Relaxed structures from a DFT study of these cases:
- a layer of atomic H on the Co/Si-terminated CoSi(100) surface; 10.3 H atoms/nm²
- subsurface interstitial H under the Co/Si-terminated CoSi(100) surface
- inward diffusion of H at the Co/Si-terminated CoSi(100) surface
- outward diffusion of H at the Co/Si-terminated CoSi(100) surface
- the transition state for diffusion of H into the Co/Si-terminated CoSi(100) surface

They can include metastable forms, forms that only their symmetry keeps from distorting, and reference structures, such as a clean host or a free molecule. Many lattices were held, and may come from another functional. Learned potentials proposed many of the starting structures, and made any amorphous part.

A slab (40 Co, 8 H and 40 Si atoms), relaxed in rev-vdW-DF2 with the first 24 atoms held:
88
Lattice="8.833 0 0 0 8.833 0 0 0 23.3" pbc="T T F"
Co 3.776 1.568 5.5
Co 8.193 1.568 5.5
Co 3.776 5.985 5.5
Co 8.193 5.985 5.5
Si 2.903 3.722 5.555
Si 7.319 3.722 5.555
Si 2.903 8.139 5.555
Si 7.319 8.139 5.555
Si 1.514 1.514 6.374
Si 5.93 1.514 6.374
Co 0.64 3.776 6.428
Co 5.056 3.776 6.428
Si 1.514 5.93 6.374
Si 5.93 5.93 6.374
Co 0.64 8.193 6.428
Co 5.056 8.193 6.428
Co 2.848 2.848 7.708
Co 7.265 2.848 7.708
Co 2.848 7.265 7.708
Co 7.265 7.265 7.708
Si 3.722 0.695 7.763
Si 8.139 0.695 7.763
Si 3.722 5.111 7.763
Si 8.139 5.111 7.763
Co 1.576 0.632 8.632
Co 5.992 0.632 8.632
Si 0.688 2.893 8.566
Si 5.105 2.893 8.566
Co 1.576 5.049 8.632
Co 5.992 5.049 8.632
Si 0.688 7.31 8.566
Si 5.105 7.31 8.566
Co 3.778 1.554 9.922
Co 8.194 1.553 9.922
Co 3.778 5.97 9.921
Co 8.195 5.97 9.921
Si 2.906 3.709 9.97
Si 7.322 3.709 9.97
Si 2.906 8.126 9.97
Si 7.322 8.126 9.97
Si 1.513 1.503 10.789
Si 5.93 1.503 10.789
Co 0.645 3.767 10.828
Co 5.061 3.768 10.828
Si 1.513 5.92 10.789
Si 5.93 5.92 10.789
Co 0.645 8.184 10.828
Co 5.061 8.184 10.828
Co 2.839 2.838 12.117
Co 7.255 2.838 12.117
Co 2.838 7.254 12.117
Co 7.254 7.254 12.117
Si 3.72 0.674 12.189
Si 8.136 0.674 12.189
Si 3.72 5.091 12.189
Si 8.136 5.09 12.189
Si 0.695 2.906 12.987
Si 5.112 2.905 12.987
Si 0.695 7.323 12.987
Si 5.111 7.323 12.988
Co 1.573 0.624 13.067
Co 5.989 0.624 13.068
Co 1.573 5.041 13.068
Co 5.989 5.04 13.068
Co 3.77 1.588 14.289
Co 8.187 1.588 14.289
Co 3.77 6.005 14.289
Co 8.187 6.005 14.288
Si 2.945 3.747 14.537
Si 7.362 3.746 14.538
Si 2.944 8.163 14.538
Si 7.361 8.163 14.537
Si 1.525 1.617 15.179
Si 5.942 1.617 15.179
Co 0.704 3.809 15.237
Co 5.121 3.808 15.237
Si 1.525 6.033 15.179
Si 5.941 6.033 15.178
Co 0.703 8.226 15.236
Co 5.12 8.225 15.236
H 1.303 0.339 16.369
H 5.718 0.342 16.369
H 1.301 4.756 16.37
H 5.719 4.753 16.37
H 0.072 3.327 16.492
H 4.49 3.324 16.491
H 0.068 7.743 16.489
H 4.485 7.74 16.489

A slab (40 Co, 8 H and 40 Si atoms), relaxed in rev-vdW-DF2 with the first 24 atoms held:
88
Lattice="8.833 0 0 0 8.833 0 0 0 23.3" pbc="T T F"
Co 3.776 1.568 5.5
Co 8.193 1.568 5.5
Co 3.776 5.985 5.5
Co 8.193 5.985 5.5
Si 2.903 3.722 5.555
Si 7.319 3.722 5.555
Si 2.903 8.139 5.555
Si 7.319 8.139 5.555
Si 1.514 1.514 6.374
Si 5.93 1.514 6.374
Co 0.64 3.776 6.428
Co 5.056 3.776 6.428
Si 1.514 5.93 6.374
Si 5.93 5.93 6.374
Co 0.64 8.193 6.428
Co 5.056 8.193 6.428
Co 2.848 2.848 7.708
Co 7.265 2.848 7.708
Co 2.848 7.265 7.708
Co 7.265 7.265 7.708
Si 3.722 0.695 7.763
Si 8.139 0.695 7.763
Si 3.722 5.111 7.763
Si 8.139 5.111 7.763
Co 1.575 0.63 8.633
Co 5.991 0.633 8.633
Si 0.689 2.893 8.564
Si 5.104 2.893 8.566
Co 1.575 5.049 8.633
Co 5.991 5.047 8.633
Si 0.688 7.309 8.566
Si 5.105 7.309 8.565
Co 3.775 1.555 9.922
Co 8.195 1.555 9.921
Co 3.778 5.972 9.921
Co 8.192 5.972 9.922
Si 2.905 3.71 9.971
Si 7.32 3.71 9.974
Si 2.904 8.126 9.974
Si 7.321 8.127 9.971
Si 1.513 1.502 10.788
Si 5.927 1.51 10.785
Co 0.641 3.764 10.829
Co 5.061 3.764 10.838
Si 1.51 5.927 10.785
Si 5.929 5.918 10.788
Co 0.644 8.181 10.838
Co 5.058 8.181 10.829
Co 2.837 2.835 12.12
Co 7.272 2.831 12.126
Co 2.855 7.247 12.126
Co 7.253 7.251 12.12
Si 3.722 0.68 12.193
Si 8.14 0.671 12.186
Si 3.724 5.087 12.186
Si 8.139 5.097 12.193
Co 5.991 0.661 13.033
Si 0.696 2.913 12.992
Si 5.128 2.898 13.013
Co 1.575 5.077 13.033
Si 0.711 7.315 13.013
Si 5.112 7.33 12.992
Co 1.561 0.643 13.071
Co 5.977 5.059 13.071
Co 3.743 1.578 14.317
Co 8.166 1.589 14.341
Co 3.749 6.006 14.342
Co 8.16 5.995 14.317
Si 2.93 3.743 14.478
Si 7.351 3.766 14.51
Si 2.935 8.183 14.51
Si 7.347 8.159 14.478
Co 0.733 3.8 15.147
Co 5.15 8.216 15.148
Si 1.505 1.638 15.207
Si 5.901 1.566 15.243
Co 5.13 3.812 15.224
Si 1.485 5.983 15.243
Si 5.922 6.054 15.207
Co 0.715 8.229 15.224
H 7.639 1.508 15.81
H 3.221 5.925 15.811
H 1.282 0.379 16.372
H 1.089 2.992 16.446
H 5.699 4.795 16.371
H 5.506 7.408 16.446
H 4.693 3.224 16.516
H 0.285 7.637 16.518

A slab (40 Co, 8 H and 40 Si atoms), relaxed in rev-vdW-DF2 with the first 24 atoms held:
88
Lattice="8.833 0 0 0 8.833 0 0 0 23.3" pbc="T T F"
Co 3.776 1.568 5.5
Co 8.193 1.568 5.5
Co 3.776 5.985 5.5
Co 8.193 5.985 5.5
Si 2.903 3.722 5.555
Si 7.319 3.722 5.555
Si 2.903 8.139 5.555
Si 7.319 8.139 5.555
Si 1.514 1.514 6.374
Si 5.93 1.514 6.374
Co 0.64 3.776 6.428
Co 5.056 3.776 6.428
Si 1.514 5.93 6.374
Si 5.93 5.93 6.374
Co 0.64 8.193 6.428
Co 5.056 8.193 6.428
Co 2.848 2.848 7.708
Co 7.265 2.848 7.708
Co 2.848 7.265 7.708
Co 7.265 7.265 7.708
Si 3.722 0.695 7.763
Si 8.139 0.695 7.763
Si 3.722 5.111 7.763
Si 8.139 5.111 7.763
Co 1.575 0.634 8.631
Co 5.993 0.632 8.632
Si 0.687 2.895 8.567
Si 5.106 2.893 8.565
Co 1.575 5.048 8.632
Co 5.993 5.047 8.633
Si 0.687 7.309 8.566
Si 5.105 7.309 8.565
Co 3.782 1.557 9.919
Co 8.192 1.555 9.923
Co 3.778 5.97 9.92
Co 8.192 5.968 9.923
Si 2.904 3.711 9.972
Si 7.32 3.707 9.979
Si 2.904 8.127 9.966
Si 7.32 8.125 9.972
Si 1.513 1.511 10.782
Si 5.934 1.506 10.791
Co 0.643 3.765 10.837
Co 5.059 3.765 10.829
Si 1.511 5.919 10.789
Si 5.928 5.919 10.787
Co 0.641 8.184 10.824
Co 5.06 8.181 10.825
Co 2.836 2.845 12.116
Co 7.266 2.834 12.137
Co 2.833 7.26 12.107
Co 7.25 7.252 12.118
Si 3.721 0.678 12.176
Si 8.148 0.679 12.2
Si 3.716 5.097 12.194
Si 8.135 5.085 12.19
Co 1.577 0.644 13.019
Co 5.997 0.616 13.043
Si 0.697 2.909 13.022
Si 5.111 2.915 12.99
Co 5.982 5.036 13.043
Si 0.696 7.334 12.987
Si 5.092 7.323 12.988
Co 1.577 5.046 13.057
Co 3.774 1.608 14.275
Co 3.742 6.035 14.311
Co 8.177 6 14.285
Co 8.191 1.572 14.36
Si 7.321 8.114 14.503
Si 2.946 3.775 14.569
Si 7.362 3.76 14.577
Si 2.925 8.206 14.576
Si 1.59 1.62 15.137
Si 5.931 1.622 15.107
Si 5.931 6.023 15.121
Si 1.499 6.086 15.144
Co 5.14 3.84 15.239
Co 0.735 3.858 15.245
Co 0.702 8.301 15.185
Co 5.135 8.257 15.223
H 8.425 0.514 15.74
H 0.797 7.859 16.627
H 0.118 3.835 16.725
H 4.528 3.765 16.718
H 4.576 8.148 16.722
H 0.995 3.85 16.83
H 5.388 3.94 16.822
H 5.408 8.443 16.795

A slab (40 Co, 8 H and 40 Si atoms), relaxed in rev-vdW-DF2 with the first 24 atoms held:
88
Lattice="8.833 0 0 0 8.833 0 0 0 23.3" pbc="T T F"
Co 3.776 1.568 5.5
Co 8.193 1.568 5.5
Co 3.776 5.985 5.5
Co 8.193 5.985 5.5
Si 2.903 3.722 5.555
Si 7.319 3.722 5.555
Si 2.903 8.139 5.555
Si 7.319 8.139 5.555
Si 1.514 1.514 6.374
Si 5.93 1.514 6.374
Co 0.64 3.776 6.428
Co 5.056 3.776 6.428
Si 1.514 5.93 6.374
Si 5.93 5.93 6.374
Co 0.64 8.193 6.428
Co 5.056 8.193 6.428
Co 2.848 2.848 7.708
Co 7.265 2.848 7.708
Co 2.848 7.265 7.708
Co 7.265 7.265 7.708
Si 3.722 0.695 7.763
Si 8.139 0.695 7.763
Si 3.722 5.111 7.763
Si 8.139 5.111 7.763
Co 1.576 0.632 8.632
Co 5.99 0.633 8.633
Si 0.689 2.892 8.565
Si 5.104 2.892 8.567
Co 1.577 5.048 8.632
Co 5.991 5.049 8.632
Si 0.69 7.31 8.564
Si 5.103 7.311 8.566
Co 3.775 1.552 9.924
Co 8.194 1.554 9.921
Co 3.777 5.97 9.922
Co 8.198 5.972 9.917
Si 2.906 3.708 9.972
Si 7.319 3.708 9.967
Si 2.906 8.125 9.976
Si 7.322 8.13 9.967
Si 1.513 1.501 10.789
Si 5.924 1.502 10.794
Co 0.645 3.765 10.826
Co 5.059 3.764 10.832
Si 1.517 5.921 10.79
Si 5.931 5.924 10.783
Co 0.645 8.185 10.825
Co 5.06 8.186 10.835
Co 2.841 2.828 12.12
Co 7.25 2.837 12.115
Co 2.847 7.249 12.128
Co 7.258 7.269 12.108
Si 3.723 0.67 12.202
Si 8.131 0.675 12.192
Si 3.73 5.095 12.196
Si 8.14 5.097 12.171
Si 0.679 2.895 12.976
Si 5.12 2.919 13.009
Co 5.998 5.082 13.024
Si 0.699 7.326 12.979
Si 5.114 7.315 12.999
Co 1.569 0.623 13.073
Co 5.984 0.629 13.086
Co 1.577 5.031 13.067
Co 3.763 1.567 14.312
Co 8.169 1.589 14.295
Co 3.76 5.985 14.337
Co 8.187 6.015 14.259
Si 2.894 3.665 14.46
Si 7.341 3.749 14.498
Si 2.939 8.152 14.548
Si 7.358 8.172 14.54
Si 1.503 1.601 15.194
Si 5.909 1.628 15.218
Co 0.679 3.804 15.216
Co 5.114 3.875 15.173
Si 1.493 6.032 15.176
Si 5.997 6.04 15.19
Co 0.697 8.217 15.241
Co 5.125 8.198 15.239
H 3.833 4.865 15.618
H 1.332 4.752 16.343
H 1.285 0.318 16.384
H 5.722 0.262 16.382
H 8.78 3.381 16.44
H 5.845 4.802 16.369
H 0.074 7.726 16.497
H 4.56 7.696 16.518

A slab (40 Co, 8 H and 40 Si atoms), relaxed in rev-vdW-DF2 with the first 24 atoms held:
88
Lattice="8.833 0 0 0 8.833 0 0 0 23.3" pbc="T T F"
Co 3.776 1.568 5.5
Co 8.193 1.568 5.5
Co 3.776 5.985 5.5
Co 8.193 5.985 5.5
Si 2.903 3.722 5.555
Si 7.319 3.722 5.555
Si 2.903 8.139 5.555
Si 7.319 8.139 5.555
Si 1.514 1.514 6.374
Si 5.93 1.514 6.374
Co 0.64 3.776 6.428
Co 5.056 3.776 6.428
Si 1.514 5.93 6.374
Si 5.93 5.93 6.374
Co 0.64 8.193 6.428
Co 5.056 8.193 6.428
Co 2.848 2.848 7.708
Co 7.265 2.848 7.708
Co 2.848 7.265 7.708
Co 7.265 7.265 7.708
Si 3.722 0.695 7.763
Si 8.139 0.695 7.763
Si 3.722 5.111 7.763
Si 8.139 5.111 7.763
Co 1.575 0.631 8.632
Co 5.992 0.632 8.632
Si 0.688 2.893 8.566
Si 5.105 2.894 8.566
Co 1.575 5.048 8.633
Co 5.992 5.051 8.633
Si 0.689 7.309 8.565
Si 5.104 7.309 8.566
Co 3.775 1.553 9.92
Co 8.195 1.555 9.921
Co 3.776 5.969 9.921
Co 8.195 5.972 9.923
Si 2.904 3.708 9.972
Si 7.321 3.711 9.969
Si 2.906 8.126 9.972
Si 7.322 8.126 9.972
Si 1.513 1.504 10.788
Si 5.925 1.506 10.787
Co 0.644 3.77 10.834
Co 5.059 3.764 10.828
Si 1.513 5.919 10.79
Si 5.931 5.924 10.791
Co 0.645 8.182 10.833
Co 5.062 8.181 10.828
Co 2.842 2.832 12.123
Co 7.255 2.838 12.115
Co 2.834 7.248 12.116
Co 7.274 7.261 12.128
Si 3.723 0.672 12.189
Si 8.135 0.676 12.181
Si 3.718 5.089 12.188
Si 8.139 5.096 12.193
Si 0.699 2.906 12.988
Si 5.112 2.914 12.998
Co 5.995 5.079 13.037
Si 0.697 7.321 12.999
Si 5.124 7.316 12.99
Co 1.579 0.621 13.065
Co 5.975 0.635 13.056
Co 1.559 5.052 13.087
Co 3.756 1.564 14.308
Co 8.184 1.576 14.274
Co 3.763 6 14.279
Co 8.162 6.026 14.354
Si 2.956 3.737 14.509
Si 7.338 3.708 14.469
Si 2.95 8.151 14.531
Si 7.355 8.214 14.508
Si 1.523 1.619 15.172
Si 5.915 1.614 15.196
Co 0.692 3.785 15.221
Co 5.147 3.8 15.159
Si 1.529 6.036 15.206
Si 5.912 5.998 15.238
Co 0.707 8.236 15.234
Co 5.154 8.2 15.235
H 7.595 5.904 15.818
H 5.725 0.266 16.379
H 1.28 0.359 16.367
H 1.29 4.798 16.361
H 5.72 4.79 16.387
H 0.137 3.211 16.476
H 4.874 7.532 16.536
H 0.173 7.754 16.532

A slab (40 Co, 8 H and 40 Si atoms), relaxed in rev-vdW-DF2 with the first 24 atoms held:
88
Lattice="8.833 0 0 0 8.833 0 0 0 23.3" pbc="T T F"
Co 3.776 1.568 5.5
Co 8.193 1.568 5.5
Co 3.776 5.985 5.5
Co 8.193 5.985 5.5
Si 2.903 3.722 5.555
Si 7.319 3.722 5.555
Si 2.903 8.139 5.555
Si 7.319 8.139 5.555
Si 1.514 1.514 6.374
Si 5.93 1.514 6.374
Co 0.64 3.776 6.428
Co 5.056 3.776 6.428
Si 1.514 5.93 6.374
Si 5.93 5.93 6.374
Co 0.64 8.193 6.428
Co 5.056 8.193 6.428
Co 2.848 2.848 7.708
Co 7.265 2.848 7.708
Co 2.848 7.265 7.708
Co 7.265 7.265 7.708
Si 3.722 0.695 7.763
Si 8.139 0.695 7.763
Si 3.722 5.111 7.763
Si 8.139 5.111 7.763
Co 1.576 0.633 8.631
Co 5.992 0.633 8.632
Si 0.688 2.893 8.566
Si 5.105 2.893 8.566
Co 1.575 5.049 8.632
Co 5.992 5.048 8.632
Si 0.688 7.309 8.566
Si 5.105 7.309 8.566
Co 3.777 1.554 9.921
Co 8.194 1.555 9.922
Co 3.777 5.97 9.921
Co 8.194 5.969 9.922
Si 2.905 3.709 9.971
Si 7.321 3.709 9.973
Si 2.905 8.126 9.969
Si 7.322 8.126 9.97
Si 1.512 1.505 10.789
Si 5.93 1.505 10.789
Co 0.644 3.768 10.83
Co 5.06 3.765 10.829
Si 1.512 5.92 10.79
Si 5.931 5.919 10.788
Co 0.646 8.186 10.826
Co 5.061 8.182 10.826
Co 2.836 2.837 12.117
Co 7.25 2.842 12.122
Co 2.838 7.255 12.116
Co 7.259 7.257 12.113
Si 3.719 0.675 12.187
Si 8.138 0.678 12.189
Si 3.718 5.093 12.185
Si 8.135 5.087 12.195
Si 0.691 2.911 12.993
Si 5.111 2.909 12.997
Si 0.696 7.326 12.984
Si 5.111 7.321 12.983
Co 1.573 0.628 13.07
Co 5.989 0.619 13.052
Co 1.574 5.04 13.069
Co 5.987 5.04 13.053
Co 3.766 1.588 14.29
Co 8.183 1.595 14.291
Co 3.768 6.008 14.289
Co 8.193 6.012 14.287
Si 2.951 3.744 14.518
Si 2.945 8.164 14.534
Si 7.36 8.167 14.534
Si 7.355 3.769 14.601
Si 5.94 1.608 15.145
Si 5.948 6.045 15.142
Si 1.525 1.618 15.181
Co 0.705 3.81 15.242
Co 5.14 3.843 15.24
Si 1.53 6.033 15.179
Co 0.703 8.226 15.234
Co 5.12 8.232 15.231
H 1.303 0.337 16.368
H 5.747 0.306 16.36
H 1.305 4.769 16.372
H 0.029 3.346 16.482
H 0.063 7.743 16.485
H 4.48 7.783 16.495
H 4.59 3.67 16.739
H 5.355 4.099 16.815

A slab (40 Co, 8 H and 40 Si atoms), relaxed in rev-vdW-DF2 with the first 24 atoms held:
88
Lattice="8.833 0 0 0 8.833 0 0 0 23.3" pbc="T T F"
Co 3.776 1.568 5.5
Co 8.193 1.568 5.5
Co 3.776 5.985 5.5
Co 8.193 5.985 5.5
Si 2.903 3.722 5.555
Si 7.319 3.722 5.555
Si 2.903 8.139 5.555
Si 7.319 8.139 5.555
Si 1.514 1.514 6.374
Si 5.93 1.514 6.374
Co 0.64 3.776 6.428
Co 5.056 3.776 6.428
Si 1.514 5.93 6.374
Si 5.93 5.93 6.374
Co 0.64 8.193 6.428
Co 5.056 8.193 6.428
Co 2.848 2.848 7.708
Co 7.265 2.848 7.708
Co 2.848 7.265 7.708
Co 7.265 7.265 7.708
Si 3.722 0.695 7.763
Si 8.139 0.695 7.763
Si 3.722 5.111 7.763
Si 8.139 5.111 7.763
Co 1.576 0.631 8.635
Co 5.989 0.634 8.632
Si 0.689 2.892 8.564
Si 5.102 2.893 8.567
Co 1.577 5.046 8.629
Co 5.991 5.051 8.634
Si 0.69 7.311 8.566
Si 5.103 7.311 8.566
Co 3.772 1.55 9.93
Co 8.189 1.556 9.916
Co 3.78 5.969 9.922
Co 8.2 5.972 9.922
Si 2.906 3.705 9.973
Si 7.32 3.711 9.966
Si 2.909 8.127 9.976
Si 7.32 8.123 9.964
Si 1.512 1.502 10.795
Si 5.918 1.509 10.791
Co 0.646 3.763 10.827
Co 5.06 3.762 10.83
Si 1.522 5.912 10.779
Si 5.933 5.925 10.79
Co 0.642 8.189 10.841
Co 5.067 8.188 10.837
Si 8.085 0.691 12.137
Co 2.841 2.832 12.128
Co 7.246 2.846 12.114
Co 2.844 7.246 12.117
Co 7.265 7.268 12.123
Si 3.733 0.672 12.209
Si 3.727 5.086 12.188
Si 8.131 5.086 12.179
Si 0.695 2.907 12.987
Si 5.119 2.911 13.014
Co 5.992 5.078 13.032
Si 0.709 7.25 12.952
Si 5.11 7.317 12.996
Co 1.576 0.606 13.087
Co 5.992 0.616 13.106
Co 1.573 5.025 13.069
H 0.208 0.248 13.978
Co 3.751 1.573 14.325
Co 8.176 1.618 14.282
Co 3.759 5.991 14.29
Co 8.18 5.996 14.284
Si 2.955 3.745 14.522
Si 7.34 3.76 14.519
Si 2.935 8.141 14.553
Si 7.291 8.092 14.616
Si 5.904 1.621 15.224
Si 1.565 1.652 15.241
Co 0.685 3.798 15.239
Co 5.147 3.815 15.18
Si 1.521 6.012 15.192
Si 5.903 5.996 15.219
Co 0.668 8.193 15.265
Co 5.102 8.205 15.266
H 5.693 0.253 16.412
H 1.296 0.377 16.372
H 1.285 4.737 16.377
H 5.716 4.808 16.411
H 8.643 7.834 16.435
H 0.046 3.318 16.49
H 4.54 7.727 16.554

A slab (40 Co, 8 H and 40 Si atoms), relaxed in rev-vdW-DF2 with the first 24 atoms held:
88
Lattice="8.833 0 0 0 8.833 0 0 0 23.3" pbc="T T F"
Co 3.776 1.568 5.5
Co 8.193 1.568 5.5
Co 3.776 5.985 5.5
Co 8.193 5.985 5.5
Si 2.903 3.722 5.555
Si 7.319 3.722 5.555
Si 2.903 8.139 5.555
Si 7.319 8.139 5.555
Si 1.514 1.514 6.374
Si 5.93 1.514 6.374
Co 0.64 3.776 6.428
Co 5.056 3.776 6.428
Si 1.514 5.93 6.374
Si 5.93 5.93 6.374
Co 0.64 8.193 6.428
Co 5.056 8.193 6.428
Co 2.848 2.848 7.708
Co 7.265 2.848 7.708
Co 2.848 7.265 7.708
Co 7.265 7.265 7.708
Si 3.722 0.695 7.763
Si 8.139 0.695 7.763
Si 3.722 5.111 7.763
Si 8.139 5.111 7.763
Co 1.576 0.633 8.632
Co 5.991 0.631 8.633
Si 0.687 2.892 8.566
Si 5.103 2.893 8.566
Co 1.575 5.047 8.632
Co 5.99 5.052 8.631
Si 0.689 7.308 8.563
Si 5.104 7.31 8.567
Co 3.773 1.553 9.924
Co 8.194 1.552 9.925
Co 3.778 5.972 9.923
Co 8.194 5.968 9.921
Si 2.902 3.711 9.969
Si 7.321 3.712 9.96
Si 2.909 8.127 9.972
Si 7.322 8.124 9.968
Si 1.513 1.502 10.79
Si 5.922 1.502 10.784
Co 0.637 3.769 10.836
Co 5.059 3.766 10.824
Si 1.513 5.92 10.791
Si 5.933 5.923 10.79
Co 0.655 8.173 10.818
Co 5.063 8.19 10.84
Co 2.829 2.846 12.117
Co 7.243 2.827 12.102
Co 2.839 7.258 12.123
Co 7.261 7.268 12.119
Si 8.16 0.648 12.175
Si 3.721 0.682 12.2
Si 3.715 5.103 12.183
Si 8.138 5.095 12.197
Si 0.699 2.911 12.998
Si 5.049 2.968 12.999
Co 6.005 5.072 13.039
Si 0.698 7.326 12.992
Si 5.117 7.314 12.998
Co 1.571 0.629 13.071
Co 5.986 0.627 13.102
Co 1.568 5.043 13.08
H 6.828 2.036 13.527
Co 3.751 1.59 14.31
Co 8.193 1.596 14.294
Co 3.763 5.996 14.29
Co 8.18 6.022 14.296
Si 2.941 3.749 14.55
Si 2.934 8.157 14.533
Si 7.358 3.817 14.638
Si 7.348 8.161 14.569
Si 1.529 1.62 15.196
Co 5.152 3.821 15.184
Si 1.521 6.043 15.191
Si 5.919 6.019 15.217
Co 0.694 8.232 15.244
Si 5.817 1.604 15.334
Co 0.693 3.818 15.252
Co 5.103 8.206 15.254
H 5.693 0.218 16.446
H 1.298 0.343 16.38
H 1.315 4.764 16.379
H 5.65 4.825 16.417
H 0.077 3.329 16.513
H 4.454 7.693 16.486
H 0.028 7.772 16.49

A slab (40 Co, 8 H and 40 Si atoms), relaxed in rev-vdW-DF2 with the first 24 atoms held:
88
Lattice="8.833 0 0 0 8.833 0 0 0 23.3" pbc="T T F"
Co 3.776 1.568 5.5
Co 8.193 1.568 5.5
Co 3.776 5.985 5.5
Co 8.193 5.985 5.5
Si 2.903 3.722 5.555
Si 7.319 3.722 5.555
Si 2.903 8.139 5.555
Si 7.319 8.139 5.555
Si 1.514 1.514 6.374
Si 5.93 1.514 6.374
Co 0.64 3.776 6.428
Co 5.056 3.776 6.428
Si 1.514 5.93 6.374
Si 5.93 5.93 6.374
Co 0.64 8.193 6.428
Co 5.056 8.193 6.428
Co 2.848 2.848 7.708
Co 7.265 2.848 7.708
Co 2.848 7.265 7.708
Co 7.265 7.265 7.708
Si 3.722 0.695 7.763
Si 8.139 0.695 7.763
Si 3.722 5.111 7.763
Si 8.139 5.111 7.763
Co 1.576 0.633 8.631
Co 5.989 0.632 8.635
Si 0.687 2.891 8.565
Si 5.105 2.892 8.567
Co 1.576 5.049 8.629
Co 5.99 5.05 8.633
Si 0.688 7.31 8.564
Si 5.104 7.311 8.566
Co 8.19 1.55 9.925
Co 3.778 1.551 9.928
Co 3.78 5.973 9.921
Co 8.19 5.969 9.92
Si 2.908 3.71 9.965
Si 7.317 3.708 9.969
Si 2.91 8.128 9.973
Si 7.318 8.125 9.972
Si 1.513 1.501 10.787
Si 5.925 1.505 10.799
Co 0.644 3.77 10.817
Co 5.06 3.765 10.833
Si 1.514 5.923 10.781
Si 5.929 5.924 10.79
Co 0.646 8.175 10.82
Co 5.066 8.193 10.848
Co 2.842 2.847 12.111
Co 7.239 2.834 12.114
Co 2.844 7.251 12.12
Co 7.249 7.264 12.127
Si 3.724 0.68 12.195
Si 8.132 0.658 12.177
Si 3.724 5.094 12.187
Si 8.129 5.088 12.179
Co 1.578 0.603 13.048
Si 0.714 2.925 12.962
Si 5.1 2.919 13.025
Co 5.991 5.061 13.047
Si 0.683 7.318 12.981
Si 5.112 7.322 13.011
Co 1.562 5.055 13.058
Co 5.983 0.653 13.168
Co 8.289 1.609 14.217
Co 3.677 1.595 14.304
H 6.73 1.568 14.318
Co 3.758 5.982 14.297
Co 8.175 5.981 14.283
Si 7.341 3.74 14.539
Si 2.92 3.765 14.509
Si 2.909 8.135 14.523
Si 7.341 8.109 14.553
Si 1.525 1.609 15.189
Co 5.115 3.819 15.214
Si 1.508 6.034 15.183
Si 5.93 6.003 15.216
Co 0.677 8.216 15.233
Co 0.709 3.809 15.251
Co 5.076 8.186 15.259
Si 5.447 1.623 15.596
H 1.281 0.34 16.363
H 1.24 4.791 16.386
H 5.643 4.844 16.418
H 4.339 7.635 16.429
H 5.742 0.184 16.477
H 0.442 3.093 16.532
H 0.007 7.754 16.475

A slab (40 Co, 8 H and 40 Si atoms), relaxed in rev-vdW-DF2 with the first 24 atoms held:
88
Lattice="8.833 0 0 0 8.833 0 0 0 23.3" pbc="T T F"
Co 3.776 1.568 5.5
Co 8.193 1.568 5.5
Co 3.776 5.985 5.5
Co 8.193 5.985 5.5
Si 2.903 3.722 5.555
Si 7.319 3.722 5.555
Si 2.903 8.139 5.555
Si 7.319 8.139 5.555
Si 1.514 1.514 6.374
Si 5.93 1.514 6.374
Co 0.64 3.776 6.428
Co 5.056 3.776 6.428
Si 1.514 5.93 6.374
Si 5.93 5.93 6.374
Co 0.64 8.193 6.428
Co 5.056 8.193 6.428
Co 2.848 2.848 7.708
Co 7.265 2.848 7.708
Co 2.848 7.265 7.708
Co 7.265 7.265 7.708
Si 3.722 0.695 7.763
Si 8.139 0.695 7.763
Si 3.722 5.111 7.763
Si 8.139 5.111 7.763
Co 1.574 0.628 8.63
Co 5.993 0.631 8.633
Si 0.688 2.894 8.567
Si 5.107 2.893 8.567
Co 5.991 5.049 8.636
Co 1.574 5.053 8.629
Si 0.689 7.308 8.567
Si 5.104 7.309 8.568
Co 3.785 1.549 9.914
Co 8.192 1.551 9.92
Si 2.912 3.718 9.949
Co 3.78 5.968 9.928
Co 8.198 5.973 9.921
Si 7.322 3.712 9.971
Si 2.909 8.125 9.977
Si 7.321 8.126 9.975
Si 1.499 1.49 10.779
Si 5.93 1.506 10.794
Co 0.642 3.775 10.826
Co 5.058 3.763 10.839
Si 1.521 5.917 10.798
Si 5.929 5.923 10.796
Co 0.645 8.178 10.834
Co 5.068 8.183 10.834
Co 2.824 2.804 12.041
Co 7.271 2.841 12.11
Co 2.844 7.254 12.124
Co 7.261 7.268 12.125
Si 3.737 0.671 12.197
Si 8.136 0.67 12.198
Si 3.716 5.072 12.223
Si 8.151 5.108 12.187
Si 0.692 2.927 13.001
Si 5.153 2.925 13.015
Co 6.004 5.075 13.032
Si 0.698 7.324 12.998
Si 5.123 7.328 13.008
Co 1.584 0.619 13.076
Co 5.982 0.644 13.072
Co 1.582 5.036 13.085
H 2.904 2.803 13.629
Co 8.186 1.594 14.285
Co 3.737 1.651 14.334
Co 3.761 6.014 14.309
Co 8.18 6.021 14.295
Si 7.363 3.749 14.488
Si 2.94 8.166 14.526
Si 7.338 8.185 14.602
Si 2.95 3.918 15.136
Si 1.478 1.6 15.193
Si 5.938 1.646 15.189
Co 5.17 3.839 15.182
Si 5.938 6.016 15.187
Si 1.512 6.068 15.167
Co 0.683 8.236 15.247
Co 5.122 8.248 15.237
Co 0.697 3.857 15.296
H 1.319 0.318 16.387
H 5.728 4.807 16.408
H 8.774 7.812 16.465
H 8.741 3.979 16.69
H 4.628 8.039 16.75
H 5.284 8.626 16.795
H 0.717 3.697 16.893
